Relaxed structures from a DFT study of Nb on W's site beside an adatom of H in free-standing monolayer 2H-WSe2

They can include metastable forms and reference structures, such as a clean host or a free molecule. Learned potentials proposed many of the starting structures, and made any amorphous part.

A slab (HNbSe162W80, charge -2), relaxed in r2SCAN+rVV10:
244
Lattice="29.6926 0 0 -14.8463 25.7145 0 0 0 19" pbc="T T F"
Se 0 1.937 7.242
Se 9.894 1.899 7.245
Se 13.195 1.9 7.243
Se 16.497 1.9 7.243
Se 19.799 1.9 7.245
Se -1.65 4.773 7.25
Se 1.65 4.773 7.25
Se 4.944 4.761 7.246
Se 8.243 4.758 7.242
Se 11.544 4.757 7.24
Se 14.846 4.757 7.239
Se 18.148 4.757 7.24
Se 21.449 4.758 7.242
Se 24.749 4.761 7.246
Se -3.297 7.626 7.241
Se 0 7.627 7.243
Se 3.297 7.626 7.241
Se 6.594 7.619 7.24
Se 9.894 7.616 7.236
Se 13.195 7.615 7.234
Se 16.497 7.616 7.234
Se 19.799 7.616 7.236
Se 23.098 7.619 7.24
Se -4.946 10.48 7.238
Se -1.648 10.482 7.24
Se 1.648 10.482 7.24
Se 4.946 10.48 7.238
Se 8.244 10.476 7.234
Se 11.544 10.474 7.23
Se 14.846 10.474 7.228
Se 18.149 10.474 7.23
Se 21.449 10.476 7.234
Se -6.594 13.335 7.234
Se -3.297 13.337 7.239
Se 0 13.338 7.24
Se 3.297 13.337 7.238
Se 6.594 13.335 7.234
Se 9.892 13.332 7.229
Se 13.193 13.33 7.22
Se 16.5 13.33 7.221
Se 19.8 13.332 7.229
Se -8.241 16.191 7.232
Se -4.945 16.192 7.239
Se -1.649 16.193 7.241
Se 1.649 16.193 7.241
Se 4.945 16.192 7.239
Se 8.241 16.191 7.232
Se 11.537 16.186 7.216
Se 14.846 16.186 7.21
Se 18.156 16.186 7.217
Se -6.596 19.048 7.242
Se -3.299 19.048 7.244
Se 0 19.047 7.244
Se 3.299 19.048 7.244
Se 6.596 19.048 7.242
Se 13.176 19.035 7.186
Se 16.517 19.035 7.186
Se -9.895 19.054 7.236
Se 9.895 19.054 7.236
Se -4.952 21.902 7.248
Se -1.65 21.902 7.246
Se 1.65 21.902 7.246
Se 4.952 21.902 7.247
Se 14.846 21.934 7.246
Se -6.6 24.755 7.249
Se -3.301 24.757 7.246
Se 0 24.758 7.245
Se 3.3 24.757 7.246
Se 6.6 24.755 7.249
Se 3.29 1.901 7.258
Se 6.592 1.899 7.251
Se 23.1 1.899 7.251
Se 26.403 1.901 7.258
Se -11.568 21.913 7.277
Se -8.259 21.903 7.254
Se 8.259 21.903 7.254
Se 11.568 21.913 7.276
Se -13.176 24.723 7.271
Se 13.176 24.723 7.271
Se -9.895 24.754 7.254
Se 9.895 24.754 7.254
W 14.846 19.983 8.794
Nb 0 0.011 8.947
W 3.32 -0.001 8.921
W 26.372 -0.001 8.921
W -1.65 2.879 8.921
W 1.65 2.879 8.921
W 4.945 2.86 8.914
W 8.247 2.856 8.909
W 11.546 2.854 8.906
W 14.846 2.854 8.905
W 18.147 2.854 8.906
W 21.446 2.856 8.909
W 24.748 2.86 8.914
W -3.3 5.729 8.91
W 0 5.731 8.913
W 3.3 5.729 8.91
W 6.596 5.717 8.906
W 9.896 5.714 8.903
W 13.196 5.713 8.901
W 16.496 5.713 8.901
W 19.797 5.714 8.903
W 23.096 5.717 8.906
W -4.948 8.578 8.904
W -1.65 8.582 8.907
W 1.649 8.582 8.907
W 4.948 8.578 8.904
W 8.246 8.573 8.9
W 11.546 8.571 8.897
W 14.846 8.571 8.895
W 18.147 8.571 8.897
W 21.446 8.573 8.901
W -6.597 11.431 8.9
W -3.298 11.434 8.904
W 0 11.435 8.905
W 3.298 11.434 8.904
W 6.597 11.431 8.9
W 9.896 11.429 8.895
W 13.195 11.428 8.89
W 16.497 11.428 8.89
W 19.797 11.429 8.895
W -8.245 14.286 8.896
W -4.947 14.287 8.902
W -1.649 14.288 8.905
W 1.649 14.288 8.905
W 4.947 14.287 8.902
W 8.245 14.286 8.896
W 11.545 14.286 8.887
W 14.846 14.282 8.879
W 18.147 14.286 8.887
W -9.894 17.14 8.891
W -6.595 17.14 8.903
W -3.298 17.142 8.907
W 0 17.143 8.907
W 3.298 17.142 8.907
W 6.595 17.14 8.903
W 9.894 17.14 8.891
W 13.192 17.142 8.868
W 16.501 17.142 8.868
W -8.244 19.991 8.909
W -4.947 19.995 8.91
W -1.649 19.997 8.909
W 1.649 19.997 8.909
W 4.947 19.995 8.91
W 8.244 19.991 8.909
W 11.559 19.98 8.896
W 18.134 19.98 8.896
W -9.896 22.859 8.926
W -6.598 22.851 8.914
W -3.299 22.853 8.911
W 0 22.854 8.91
W 3.299 22.853 8.911
W 6.598 22.851 8.914
W 9.896 22.859 8.926
W -8.243 25.708 8.916
W -4.948 25.71 8.911
W -1.649 25.711 8.909
W 1.649 25.711 8.909
W 4.948 25.71 8.911
W 8.243 25.708 8.916
W 13.241 22.834 8.982
W 16.452 22.834 8.982
Se 13.199 13.338 10.549
Se 16.494 13.338 10.549
Se 11.556 16.197 10.549
Se 14.846 16.195 10.53
Se 18.136 16.197 10.549
Se 13.24 19.062 10.53
Se 16.452 19.062 10.53
Se 3.297 1.91 10.581
Se 6.597 1.905 10.575
Se 9.897 1.903 10.572
Se 13.196 1.903 10.57
Se 16.496 1.903 10.57
Se 19.796 1.903 10.572
Se 23.095 1.905 10.574
Se 26.395 1.91 10.581
Se 0 1.961 10.617
Se -1.653 4.783 10.579
Se 1.653 4.783 10.579
Se 4.948 4.767 10.574
Se 8.247 4.763 10.57
Se 11.546 4.762 10.567
Se 14.846 4.762 10.566
Se 18.146 4.762 10.567
Se 21.446 4.763 10.57
Se 24.745 4.767 10.574
Se -3.3 7.631 10.572
Se 0 7.633 10.574
Se 3.3 7.631 10.572
Se 6.598 7.623 10.567
Se 9.897 7.621 10.564
Se 13.197 7.621 10.561
Se 16.496 7.621 10.561
Se 19.795 7.621 10.564
Se 23.095 7.623 10.567
Se -4.95 10.482 10.567
Se -1.65 10.485 10.57
Se 1.65 10.485 10.57
Se 4.95 10.482 10.567
Se 8.249 10.48 10.562
Se 11.548 10.479 10.557
Se 14.846 10.48 10.555
Se 18.145 10.479 10.558
Se 21.444 10.479 10.563
Se -6.6 13.335 10.564
Se -3.3 13.336 10.569
Se 0 13.337 10.57
Se 3.3 13.336 10.569
Se 6.6 13.335 10.564
Se 9.901 13.337 10.556
Se 19.792 13.337 10.556
Se -8.252 16.189 10.561
Se -4.949 16.189 10.569
Se -1.65 16.19 10.571
Se 1.65 16.19 10.571
Se 4.949 16.189 10.569
Se 8.252 16.189 10.561
Se -9.909 19.038 10.562
Se -6.598 19.04 10.574
Se -3.299 19.044 10.574
Se 0 19.045 10.574
Se 3.299 19.044 10.573
Se 6.598 19.04 10.574
Se 9.909 19.038 10.562
Se -11.539 21.875 10.589
Se -8.247 21.894 10.579
Se -4.949 21.899 10.576
Se -1.649 21.901 10.574
Se 1.649 21.901 10.574
Se 4.948 21.899 10.576
Se 8.247 21.894 10.579
Se 11.539 21.875 10.589
Se -13.158 24.761 10.629
Se -9.888 24.761 10.591
Se -6.595 24.756 10.578
Se -3.298 24.759 10.574
Se 0 24.759 10.573
Se 3.298 24.759 10.574
Se 6.595 24.756 10.578
Se 9.888 24.761 10.59
Se 13.157 24.761 10.629
Se 14.846 22.04 10.809
H 14.847 23.315 11.814
